Relaxed surfaces of SnP2S6 (R3)

Miller indices refer to the conventional cell with roughly a = 6.0 Å, c = 19.0 Å. A slab's termination, or an adsorbate's site, needn't be the most stable one. Unless it was free, the lattice is the bulk crystal's, which may come from another functional.

A (0001) slab (4 P, 12 S and 2 Sn atoms), relaxed in r2SCAN+rVV10 with the first 8 atoms held:
18
Lattice="5.9344 0 0 -2.9672 5.1393 0 0 0 23.889" pbc="T T F"
P 2.967 1.713 9.866
S 1.987 0.037 10.408
S 4.909 1.703 10.408
S 2.005 3.4 10.408
S 0.947 1.701 13.481
S -1.968 3.469 13.481
S 1.021 5.109 13.481
P 0 0 14.01
S 3.958 0.041 7.095
S 1.024 1.691 7.095
S 3.919 3.407 7.095
P 2.967 1.713 7.647
Sn 0 0 8.751
Sn 0 3.426 15.154
P 0 0 16.234
S -0.958 1.688 16.795
S 1.984 3.466 16.795
S -1.026 5.125 16.795

A (0001) slab (6 P, 18 S and 3 Sn atoms), relaxed in r2SCAN+rVV10 with the first 9 atoms held:
27
Lattice="5.9344 0 0 -2.9672 5.1393 0 0 0 30.2299" pbc="T T F"
S 0.947 1.701 13.481
S -1.968 3.469 13.481
S 1.021 5.109 13.481
P 0 0 14.01
Sn 0 3.426 15.125
P 0 0 16.207
S -0.962 1.687 16.749
S 1.987 3.463 16.749
S -1.025 5.129 16.749
S 3.958 0.041 6.962
S 1.023 1.691 6.962
S 3.92 3.408 6.962
P 2.967 1.713 7.51
Sn 0 0 8.621
P 2.967 1.713 9.727
S 1.981 0.036 10.277
S 4.912 1.698 10.277
S 2.008 3.405 10.277
S 0.997 1.753 19.959
S -1.947 3.4 19.959
S 0.951 5.126 19.959
P 0 3.426 20.504
Sn 2.967 1.713 21.624
P 0 3.426 22.724
S -0.987 1.753 23.276
S 1.942 3.408 23.276
S -0.956 5.117 23.276
